Relaxed surfaces of Pd5Te (C2/m)

Miller indices refer to the conventional cell with roughly a = 5.8 Å, b = 8.0 Å, c = 8.7 Å, beta = 96.8°. A slab's termination, or an adsorbate's site, needn't be the most stable one. Unless it was free, the lattice is the bulk crystal's, which may come from another functional.

A (110) slab with Pd3Te7 beyond the crystal's formula (48 Pd and 16 Te atoms), relaxed in r2SCAN:
64
Lattice="9.6299 0 0 -4.3739 8.7641 0 0 0 30.5851" pbc="T T F"
Te 0.014 2.105 9.283
Te -2.173 6.487 9.283
Pd 7.247 0.993 9.591
Pd 7.588 3.804 9.613
Pd 5.06 5.375 9.59
Pd 5.401 8.186 9.613
Te 5.171 2.695 9.743
Te 2.984 7.077 9.743
Pd 1.666 2.885 11.556
Pd -0.521 7.267 11.556
Te 1.843 0.213 11.791
Pd 9.015 1.127 11.764
Pd 4.158 1.417 11.81
Te -0.344 4.595 11.791
Pd 6.828 5.509 11.764
Pd 1.971 5.799 11.81
Pd 4.196 4.176 11.877
Pd 2.009 8.558 11.878
Pd 6.707 2.707 12.144
Pd 4.52 7.089 12.144
Pd -0.389 2.989 13.799
Pd -2.576 7.371 13.799
Pd 2.113 1.447 14.093
Pd 2.208 4.18 14.077
Pd -0.074 5.829 14.093
Pd 0.021 8.562 14.077
Te 6.701 1.069 14.181
Te 4.514 5.451 14.181
Pd 4.658 2.742 14.276
Pd 2.471 7.124 14.276
Pd 9.16 0.126 14.384
Pd 6.973 4.508 14.384
Pd 7.888 2.295 16.201
Pd 5.701 6.677 16.201
Pd 0.573 4.061 16.309
Pd -1.614 8.443 16.309
Te 0.717 1.352 16.404
Te -1.469 5.734 16.404
Pd 5.306 0.973 16.492
Pd 3.024 2.623 16.508
Pd 3.119 5.355 16.492
Pd 0.837 7.005 16.508
Pd 5.62 3.814 16.786
Pd 3.433 8.196 16.786
Pd -1.475 4.095 18.441
Pd -3.662 8.478 18.441
Pd 1.036 2.627 18.708
Pd -1.151 7.009 18.708
Pd 3.26 1.004 18.775
Pd 8.034 1.294 18.821
Te 5.575 2.208 18.794
Pd 1.073 5.386 18.775
Pd 5.847 5.676 18.821
Te 3.388 6.59 18.794
Pd 3.566 3.918 19.029
Pd 1.379 8.3 19.029
Te 0.061 4.108 20.842
Te -2.126 8.49 20.842
Pd 0.171 1.428 20.994
Pd 7.273 2.999 20.972
Pd -2.016 5.81 20.995
Pd 5.086 7.381 20.972
Te 7.405 0.316 21.302
Te 5.218 4.698 21.302

A (110) slab with Te2 beyond the crystal's formula (30 Pd and 8 Te atoms), relaxed in r2SCAN:
38
Lattice="4.8974 0 0 -0.5972 8.6164 0 0 0 30.2793" pbc="T T F"
Te -0.377 6.391 7.72
Te 0.676 1.741 9.141
Pd 3.084 2.76 9.228
Pd 3.242 8.422 9.188
Pd 0.531 4.39 9.313
Pd 2.953 5.538 9.51
Pd 0.78 7.297 9.826
Pd 2.156 0.985 11.222
Pd 4.643 2.516 11.53
Pd 2.182 3.83 11.632
Pd -0.288 5.401 11.829
Te 2.15 6.453 11.87
Pd 4.062 8.282 11.94
Pd 1.5 2.318 13.815
Pd 1.463 8.113 13.764
Te 3.988 1.282 13.881
Pd 3.892 3.863 13.995
Pd 1.473 5.174 14.072
Pd 3.959 6.741 14.364
Pd 0.508 0.529 15.915
Pd 2.995 2.096 16.207
Pd 0.575 3.407 16.284
Te 0.479 5.989 16.398
Pd 2.967 4.952 16.465
Pd 2.408 7.774 16.516
Pd -0.191 7.604 18.34
Te 2.317 0.817 18.409
Pd 4.756 1.869 18.45
Pd 2.285 3.44 18.647
Pd -0.176 4.754 18.749
Pd 2.311 6.285 19.058
Pd 3.091 8.589 20.453
Pd 1.515 1.732 20.769
Pd 3.937 2.88 20.966
Pd 1.383 4.51 21.051
Te 3.792 5.529 21.139
Pd 0.628 7.464 21.092
Te -0.053 0.88 22.559

A (110) slab with Pd2Te4 beyond the crystal's formula (52 Pd and 14 Te atoms), relaxed in r2SCAN:
66
Lattice="4.8974 0 0 -1.1944 17.2329 0 0 0 30.5851" pbc="T T F"
Te 1.991 10.681 8.25
Pd 3.531 8.623 8.973
Te 2.563 6.255 9.069
Pd -0.541 11.408 9.4
Pd 1.888 12.862 9.618
Pd -0.588 14.366 9.737
Te 1.83 15.482 9.659
Pd 0.133 6.305 9.863
Pd 1.065 8.97 10.012
Te 0.638 1.725 11.578
Pd 3.042 2.833 11.61
Pd 2.965 5.704 11.631
Pd 2.45 17.143 11.638
Pd 0.532 4.335 11.74
Pd 3.094 8.511 11.769
Pd 2.453 11.388 11.791
Te -0.006 10.334 11.897
Pd 0 12.921 11.943
Pd 2.46 14.306 11.955
Pd -0.018 15.811 12.149
Pd 0.616 7.28 12.291
Pd 2.047 0.96 13.664
Pd 1.519 9.654 13.872
Pd 4.573 2.479 13.951
Pd 2.154 3.826 13.998
Pd -0.357 5.374 14.148
Te 2.132 6.433 14.161
Pd 3.989 11.195 14.206
Pd 1.565 12.509 14.242
Te 1.393 15.105 14.234
Pd 4.01 8.298 14.434
Pd 3.921 14.027 14.375
Pd 3.378 16.841 14.367
Pd 1.526 2.308 16.21
Pd 1.437 8.038 16.151
Pd 0.874 16.727 16.219
Pd 3.882 3.827 16.343
Te 4.054 1.23 16.351
Pd 1.458 5.14 16.38
Te 3.315 9.903 16.424
Pd 0.906 10.961 16.437
Pd 3.293 12.51 16.587
Pd 0.874 13.856 16.634
Pd 3.928 6.681 16.713
Pd 3.4 15.375 16.921
Pd -0.067 9.056 18.294
Pd 0.567 0.524 18.436
Pd 2.987 2.03 18.63
Pd 0.55 3.414 18.642
Te 0.555 6.001 18.688
Pd 2.994 4.948 18.794
Pd 2.353 7.824 18.816
Pd 0.018 12 18.845
Pd 1.803 16.425 18.947
Pd 2.482 10.632 18.954
Pd 2.405 13.503 18.975
Te -0.089 14.61 19.007
Pd 4.382 7.365 20.573
Pd 0.416 10.031 20.722
Pd 1.138 1.969 20.848
Te 3.617 0.853 20.926
Pd 3.559 3.473 20.967
Pd 1.09 4.928 21.185
Te 2.884 10.08 21.516
Pd 1.916 7.713 21.612
Te 3.456 5.655 22.335

A (110) slab with Pd3Te5 beyond the crystal's formula (58 Pd and 16 Te atoms), relaxed in r2SCAN:
74
Lattice="8.6371 0 0 0.6773 9.7715 0 0 0 30.5851" pbc="T T F"
Te 2.378 3.094 7.868
Te 2.725 7.399 8.319
Pd 0.981 1.489 9.282
Pd 4.281 2.241 9.407
Pd 3.207 5.016 9.389
Te 7.584 6.635 9.353
Te 7.016 1.964 9.452
Pd 0.373 4.21 9.54
Pd 5.002 7.102 9.529
Pd 3.698 9.514 9.53
Pd 6.118 4.435 9.634
Pd 6.634 9.322 9.746
Pd 0.794 8.558 9.838
Pd 2.835 1.691 11.647
Pd 8.987 6.303 11.593
Pd 8.517 1.233 11.73
Pd 5.728 1.534 11.746
Pd 3.275 6.602 11.711
Pd 4.517 4.05 11.792
Te 1.89 4.188 11.751
Pd 6.196 6.364 11.836
Pd 4.989 8.913 11.93
Te 2.355 9.088 11.868
Pd 7.52 3.876 12.075
Pd 7.795 8.737 12.251
Pd 1.183 2.71 13.77
Pd 1.528 7.606 13.834
Pd 2.884 5.024 14.046
Te 6.691 2.421 14.075
Pd 4.047 2.464 14.06
Pd 2.548 0.176 14.162
Pd 5.736 4.87 14.208
Te 6.98 7.289 14.232
Pd 4.375 7.362 14.155
Pd 5.425 0.033 14.32
Pd 8.633 5.221 14.34
Pd 8.309 0.327 14.46
Pd 8.288 2.881 16.125
Pd 8.641 7.758 16.245
Pd 2.535 3.175 16.265
Pd 5.412 3.032 16.423
Pd 4.262 5.617 16.431
Te 1.657 5.69 16.353
Pd 2.901 8.11 16.378
Pd 3.913 0.744 16.525
Te 1.269 0.787 16.51
Pd 5.753 7.956 16.539
Pd 6.777 0.498 16.815
Pd 7.109 5.373 16.751
Pd 0.842 4.242 18.334
Pd 1.117 9.104 18.51
Te 6.282 3.891 18.717
Pd 3.649 4.066 18.655
Pd 2.441 6.615 18.749
Pd 2.232 1.674 18.839
Te 6.747 8.792 18.834
Pd 4.121 8.93 18.793
Pd 5.125 1.517 18.938
Pd 8.08 1.975 18.855
Pd 5.362 6.378 18.875
Pd 8.287 6.677 18.992
Pd 7.843 4.422 20.748
Pd 2.003 3.657 20.839
Pd 2.519 8.545 20.951
Pd 8.264 8.77 21.045
Te 0.943 1.244 21.133
Pd 4.939 3.466 21.055
Pd 3.635 5.877 21.056
Pd 3.679 0.967 21.179
Te 1.053 6.345 21.232
Pd 5.43 7.964 21.196
Pd 6.979 1.719 21.303
Te 5.912 5.581 22.267
Te 5.582 0.114 22.717

A (110) slab with Pd3Te3 beyond the crystal's formula (28 Pd and 8 Te atoms), relaxed in r2SCAN:
36
Lattice="4.8974 0 0 -0.5972 8.6164 0 0 0 30.5851" pbc="T T F"
Te 2.469 2.06 8.392
Pd -0.004 2.808 9.381
Te 2.613 6.913 9.355
Pd 2.459 4.313 9.558
Pd 0.121 5.886 9.706
Pd 1.311 0.154 9.81
Pd 3.002 8.494 11.494
Pd 3.039 2.756 11.708
Te 0.589 1.682 11.817
Pd 3.01 5.714 11.828
Pd 0.57 4.298 11.86
Pd 0.515 7.213 12.183
Pd 2.126 0.964 13.773
Pd 4.582 2.526 14.114
Pd 2.164 3.86 14.115
Te 2.017 6.486 14.173
Pd 4.511 5.402 14.263
Pd 3.986 8.256 14.386
Pd 1.461 8.079 16.199
Pd 1.533 2.317 16.322
Te 4.027 1.233 16.413
Pd 3.88 3.859 16.471
Pd 1.462 5.193 16.471
Pd 3.918 6.755 16.812
Pd 0.632 0.506 18.402
Pd 0.576 3.421 18.725
Pd 3.035 2.005 18.757
Te 0.558 6.037 18.768
Pd 3.005 4.963 18.877
Pd 2.445 7.841 19.091
Pd -0.164 7.565 20.775
Pd 1.025 1.833 20.879
Pd 3.585 3.406 21.027
Te 3.431 0.806 21.23
Pd 1.151 4.911 21.204
Te 3.576 5.659 22.193

A (110) slab with Te2 beyond the crystal's formula (30 Pd and 8 Te atoms), relaxed in r2SCAN:
38
Lattice="4.8974 0 0 -0.5972 8.6164 0 0 0 30.2793" pbc="T T F"
Te 3.671 7.601 7.793
Pd 1.979 0.188 8.363
Te 2.501 2.77 9.118
Pd 2.685 5.523 9.269
Pd 4.478 1.012 9.456
Pd 0.093 3.944 9.482
Pd 0.231 6.877 9.813
Pd 1.958 1.03 11.097
Pd 2.019 3.825 11.546
Pd 4.441 2.473 11.742
Te 1.975 6.46 11.685
Pd 4.387 5.319 11.916
Pd 3.906 8.24 11.937
Pd 1.384 8.087 13.655
Pd 1.492 2.284 13.768
Te 3.949 1.207 13.961
Pd 1.43 5.188 13.987
Pd 3.807 3.848 14.105
Pd 3.866 6.752 14.375
Pd 0.602 0.518 15.904
Pd 0.66 3.423 16.174
Pd 3.037 2.082 16.292
Te 0.519 6.063 16.318
Pd 2.976 4.987 16.511
Pd 2.486 7.8 16.624
Pd -0.036 7.647 18.342
Pd 0.081 1.951 18.363
Pd 0.027 4.798 18.538
Te 2.492 0.811 18.594
Pd 2.449 3.445 18.733
Pd 2.509 6.24 19.182
Pd 4.236 0.393 20.466
Pd 4.374 3.326 20.798
Pd -0.011 6.258 20.823
Pd 1.783 1.747 21.011
Te 1.967 4.5 21.161
Pd 2.489 7.083 21.916
Te 0.199 8.286 22.486

A (110) slab with Pd3Te5 beyond the crystal's formula (58 Pd and 16 Te atoms), relaxed in r2SCAN:
74
Lattice="4.8974 0 0 -1.1944 17.2329 0 0 0 30.5851" pbc="T T F"
Te 0.539 10.152 7.609
Te 2.538 2.029 8.468
Pd 2.97 10.153 8.888
Te 2.634 6.994 9.304
Pd 0.063 2.845 9.371
Pd 2.493 4.359 9.504
Pd 2.996 12.905 9.491
Te 2.924 15.499 9.459
Pd 0.52 11.678 9.611
Pd 0.116 5.836 9.672
Pd 0.478 8.65 9.763
Pd 0.47 14.479 9.776
Pd 1.357 0.121 9.876
Pd 2.901 8.516 11.451
Pd 2.424 17.073 11.544
Pd 3.013 2.733 11.633
Pd 2.435 11.343 11.683
Te 0.565 1.693 11.805
Pd 0.549 4.303 11.838
Pd 2.984 5.725 11.793
Te -0.013 10.247 11.834
Pd 2.394 14.243 11.852
Pd -0.109 12.899 11.957
Pd 0.46 7.213 12.163
Pd -0.069 15.801 12.241
Pd 2.119 0.952 13.728
Pd 1.537 9.573 13.78
Pd 4.549 2.538 14.086
Pd 2.148 3.869 14.068
Te 2.005 6.498 14.138
Pd 3.988 11.126 14.143
Pd 1.586 12.454 14.116
Pd 4.495 5.405 14.244
Te 1.471 15.07 14.182
Pd 3.984 8.254 14.395
Pd -0.963 14.026 14.354
Pd 3.389 16.881 14.409
Pd 1.513 2.31 16.231
Pd 1.463 8.082 16.19
Pd 0.864 16.687 16.176
Pd 0.952 10.931 16.341
Te 3.976 1.266 16.403
Pd 1.459 5.209 16.442
Te 3.442 9.838 16.447
Pd 3.861 3.882 16.47
Pd 3.299 12.466 16.517
Pd 0.898 13.797 16.5
Pd 3.91 6.762 16.805
Pd 3.328 15.384 16.858
Pd 0.618 0.534 18.344
Pd 0.09 9.122 18.422
Pd 0.658 3.436 18.628
Pd 3.053 2.093 18.733
Pd 0 12.032 18.747
Te 0.562 6.088 18.751
Pd 2.463 10.611 18.792
Te -0.016 14.642 18.78
Pd 3.012 4.993 18.902
Pd 2.434 13.603 18.952
Pd 1.829 16.495 19.041
Pd 2.546 7.82 19.134
Pd -0.807 16.214 20.709
Pd 0.08 1.856 20.809
Pd 0.072 7.686 20.822
Pd 0.434 10.5 20.913
Pd 0.03 4.657 20.974
Te 2.523 0.836 21.126
Pd 2.451 3.43 21.094
Pd 2.954 11.976 21.081
Pd 0.487 13.49 21.214
Te 2.813 9.342 21.281
Pd 2.477 6.182 21.697
Te 2.909 14.306 22.117
Te 0.01 6.184 22.977

A (110) slab with Pd4Te4 beyond the crystal's formula (54 Pd and 14 Te atoms), relaxed in r2SCAN:
68
Lattice="4.8974 0 0 -1.1944 17.2329 0 0 0 30.5851" pbc="T T F"
Te 2.121 10.721 8.246
Te 2.584 6.296 9.034
Pd 3.613 8.646 8.958
Pd -0.385 11.437 9.39
Te 2.187 15.563 9.49
Pd 2.075 12.897 9.597
Pd -0.329 14.337 9.728
Pd 0.156 6.345 9.822
Pd 1.145 8.993 9.974
Pd -0.044 17.016 10.047
Te 0.653 1.835 11.551
Pd 3.06 2.897 11.559
Pd 2.984 5.763 11.603
Pd 2.44 17.192 11.583
Pd 0.548 4.412 11.708
Pd 3.117 8.543 11.766
Pd 2.496 11.408 11.791
Te 0.044 10.337 11.871
Pd 2.477 14.346 11.894
Pd 0.031 12.916 11.958
Pd 0.63 7.3 12.265
Pd -0.022 15.737 12.374
Pd 2.031 0.992 13.621
Pd 4.545 2.516 13.926
Pd 1.544 9.642 13.857
Pd 2.136 3.855 13.972
Pd -0.371 5.403 14.133
Te 2.118 6.454 14.156
Pd 4.02 11.17 14.207
Pd 1.592 12.46 14.249
Te 1.5 15.028 14.298
Pd 4.025 8.292 14.431
Pd -0.939 13.993 14.412
Pd 3.371 16.879 14.394
Pd 1.488 2.342 16.173
Pd 1.422 8.044 16.154
Pd 0.882 16.689 16.191
Te 3.947 1.307 16.287
Pd 3.855 3.875 16.336
Pd 1.427 5.166 16.378
Te 3.329 9.881 16.429
Pd 0.92 10.932 16.452
Pd 3.311 12.481 16.613
Pd 3.903 6.694 16.728
Pd 0.902 13.819 16.659
Pd 3.416 15.344 16.964
Pd 0.571 0.598 18.211
Pd -0.08 9.035 18.32
Pd 0.519 3.419 18.627
Pd 2.97 1.99 18.691
Te 0.506 5.998 18.714
Pd 2.951 4.928 18.794
Pd 2.33 7.792 18.819
Pd 0.001 11.924 18.877
Pd 2.463 10.572 18.982
Pd 2.387 13.439 19.026
Te -0.104 14.5 19.034
Pd 1.813 16.376 19.002
Pd -0.601 16.552 20.538
Pd 4.302 7.343 20.611
Pd 0.394 9.99 20.763
Pd 0.878 1.999 20.857
Pd 3.372 3.438 20.988
Te 3.26 0.772 21.095
Pd 0.934 4.899 21.196
Pd 1.834 7.69 21.627
Te 2.863 10.04 21.551
Te 3.326 5.614 22.34

A (110) slab with Pd2Te4 beyond the crystal's formula (42 Pd and 12 Te atoms), relaxed in r2SCAN:
54
Lattice="8.6371 0 0 0.6773 9.7715 0 0 0 25.6644" pbc="T T F"
Te 6.766 0.263 7.54
Pd 6.842 7.54 7.5
Te 6.672 4.897 7.622
Te 1.989 4.117 9.14
Pd 8.852 6.033 9.122
Te 2.43 8.979 9.149
Pd 8.634 1.135 9.236
Pd 2.905 1.641 9.237
Pd 3.24 6.495 9.215
Pd 4.651 3.995 9.294
Pd 5.023 8.898 9.309
Pd 5.676 1.49 9.486
Pd 5.98 6.324 9.676
Pd 7.532 3.653 9.777
Pd 7.838 8.597 9.848
Pd 1.179 2.732 11.235
Pd 1.509 7.58 11.19
Pd 2.531 0.126 11.531
Pd 2.895 4.993 11.519
Pd 4.035 2.462 11.639
Pd 4.355 7.356 11.675
Te 6.631 2.322 11.819
Pd 8.295 0.282 11.946
Pd 5.753 4.788 11.892
Pd 8.603 5.198 11.896
Te 6.961 7.259 11.902
Pd 6.062 9.727 11.855
Pd 8.302 2.926 13.718
Te 1.329 0.886 13.845
Pd 2.575 3.253 13.809
Te 1.676 5.72 13.762
Pd 8.671 7.782 13.768
Pd 2.884 8.192 13.772
Pd 3.924 0.746 14.025
Pd 4.282 5.624 13.99
Pd 5.429 3.082 14.134
Pd 5.743 7.987 14.146
Pd 6.781 0.476 14.43
Pd 7.128 5.4 14.474
Pd 0.8 4.383 15.817
Pd 1.105 9.327 15.887
Pd 2.657 6.656 15.989
Pd 2.284 1.718 16.178
Pd 5.055 1.567 16.428
Pd 7.963 2.073 16.428
Pd 3.614 4.082 16.355
Pd 5.397 6.485 16.45
Pd 3.986 8.984 16.371
Te 6.207 4.001 16.515
Pd 8.422 6.947 16.542
Te 6.648 8.863 16.524
Te 1.965 8.083 18.043
Te 1.194 2.945 18.124
Pd 1.795 5.44 18.164

A (110) slab with Pd2Te2 beyond the crystal's formula (22 Pd and 6 Te atoms), relaxed in r2SCAN:
28
Lattice="4.8974 0 0 -0.5972 8.6164 0 0 0 25.6644" pbc="T T F"
Te 3.188 6.917 7.151
Pd 0.734 6.084 7.517
Te 0.628 1.66 9.216
Pd 3.041 2.777 9.247
Pd 2.983 8.516 9.217
Pd 3.01 5.58 9.349
Pd 0.536 4.244 9.419
Pd 0.53 7.307 9.882
Pd 2.079 1.016 11.305
Pd 4.585 2.505 11.594
Pd 2.17 3.85 11.662
Te 2.097 6.431 11.717
Pd -0.344 5.381 11.82
Pd 3.966 8.275 11.988
Pd 1.481 8.061 13.676
Pd 1.491 2.338 13.845
Te 3.947 1.288 13.947
Pd 3.874 3.869 14.002
Pd 1.459 5.214 14.07
Pd 3.965 6.703 14.359
Pd 0.617 0.412 15.782
Pd 0.611 3.475 16.246
Pd 3.034 2.139 16.315
Pd 3.003 4.942 16.417
Te 0.519 6.059 16.448
Pd 2.464 7.819 16.447
Pd 0.413 1.635 18.148
Te 2.856 0.802 18.513

A (110) slab with Te2 beyond the crystal's formula (60 Pd and 14 Te atoms), relaxed in r2SCAN:
74
Lattice="8.6371 0 0 0.6773 9.7715 0 0 0 30.2793" pbc="T T F"
Te 7.103 9.752 7.72
Te 1.977 4.103 9.124
Pd 8.515 1.15 9.191
Pd 2.917 1.636 9.235
Pd 3.299 6.546 9.248
Te 2.427 9.024 9.178
Pd 5.107 8.873 9.31
Pd 8.997 6.046 9.374
Pd 5.659 1.627 9.487
Pd 4.576 4.105 9.458
Pd 6.177 6.317 9.458
Pd 7.432 3.797 9.785
Pd 7.953 8.531 9.824
Pd 1.157 2.714 11.192
Pd 1.563 7.661 11.285
Pd 2.565 0.13 11.562
Pd 2.832 5.021 11.556
Pd 4.369 7.349 11.635
Pd 4.018 2.465 11.67
Te 6.648 2.376 11.795
Te 6.956 7.193 11.783
Pd 6.111 9.728 11.817
Pd 8.321 0.326 11.941
Pd 5.713 4.842 11.868
Pd 8.626 5.17 11.977
Pd 8.644 7.757 13.742
Pd 8.315 2.873 13.752
Pd 2.539 3.25 13.817
Pd 2.894 8.123 13.822
Te 1.346 0.837 13.89
Te 1.665 5.724 13.902
Pd 3.934 0.75 14
Pd 4.254 5.634 14.02
Pd 5.753 7.957 14.046
Pd 5.412 3.058 14.072
Pd 6.801 0.485 14.363
Pd 7.126 5.374 14.391
Pd 0.82 4.327 15.916
Pd 1.172 9.209 15.888
Pd 2.209 1.754 16.207
Pd 2.546 6.626 16.233
Pd 3.687 4.062 16.279
Pd 4.045 8.949 16.259
Te 6.276 3.975 16.389
Te 6.634 8.86 16.377
Pd 5.082 1.562 16.463
Pd 7.943 1.939 16.527
Pd 5.404 6.46 16.457
Pd 8.291 6.827 16.537
Pd 7.938 4.486 18.338
Pd 8.309 9.413 18.302
Pd 2.585 9.742 18.412
Te 0.973 2.436 18.485
Pd 2.188 4.855 18.462
Te 1.342 7.39 18.496
Pd 3.603 2.347 18.609
Pd 3.93 7.234 18.644
Pd 5.057 4.682 18.718
Pd 5.466 9.562 18.723
Pd 6.735 6.923 18.994
Pd 6.464 2.099 19.087
Pd 0.189 1.015 20.495
Pd 8.983 6.053 20.455
Pd 3.045 0.707 20.821
Pd 1.962 3.185 20.792
Pd 2.122 8.267 20.821
Pd 7.938 8.538 20.905
Pd 4.705 3.176 21.044
Pd 3.192 5.71 20.969
Pd 4.999 8.038 21.031
Pd 7.744 3.662 21.088
Te 5.872 5.559 21.101
Te 5.644 0.709 21.156
Te 1.196 4.831 22.559

A (110) slab with Te2 beyond the crystal's formula (50 Pd and 12 Te atoms), relaxed in r2SCAN:
62
Lattice="4.8974 0 0 -1.1944 17.2329 0 0 0 26.2962" pbc="T T F"
Te 2.436 1.737 7.3
Te 1.624 10.979 7.297
Pd 4.051 12.084 7.372
Pd 0.197 0.458 7.458
Pd 1.556 13.55 7.521
Pd -0.903 14.88 7.495
Pd 1.476 16.333 7.872
Pd 3.029 10.068 9.296
Pd 1.256 2.978 9.421
Pd 3.698 1.528 9.516
Te 3.536 6.953 9.517
Pd 3.691 4.327 9.566
Pd 0.641 11.568 9.684
Pd 1.132 5.905 9.776
Pd 3.128 12.902 9.783
Te 3.044 15.502 9.795
Pd 0.621 8.722 9.946
Pd 0.618 14.434 9.947
Pd 1.283 0.072 10.065
Pd 2.993 8.499 11.634
Pd 2.995 2.862 11.807
Pd 2.447 17.105 11.811
Te 0.593 1.789 11.859
Pd 0.509 4.357 11.91
Pd 3.009 5.697 11.933
Pd 2.478 11.333 11.908
Te 0.041 10.249 12
Pd -0.013 12.852 12.111
Pd 2.464 14.217 12.132
Pd 0.542 7.235 12.349
Pd 0.037 15.76 12.456
Pd 2.089 1.024 13.84
Pd 1.584 9.549 13.947
Pd 4.56 2.567 14.164
Pd 2.14 3.932 14.185
Te 2.086 6.536 14.296
Pd -0.352 5.451 14.388
Pd 4.015 11.087 14.363
Pd 1.617 12.427 14.386
Te 1.533 14.995 14.437
Pd -0.868 13.922 14.489
Pd 3.382 16.912 14.486
Pd 4.031 8.285 14.662
Pd 0.843 16.712 16.231
Pd 1.509 2.35 16.349
Pd 1.505 8.062 16.35
Te 3.979 1.282 16.501
Pd 3.896 3.882 16.513
Pd 0.994 10.879 16.52
Pd 1.486 5.216 16.613
Pd 3.332 12.457 16.731
Te 3.488 9.831 16.779
Pd 3.326 15.256 16.78
Pd 0.871 13.806 16.875
Pd 3.994 6.716 17
Pd 0.651 0.451 18.424
Pd 3.029 1.904 18.802
Pd 0.57 3.234 18.775
Pd 1.929 16.326 18.838
Pd 2.972 4.7 18.924
Te 0.502 5.805 18.999
Te -0.309 15.047 18.996
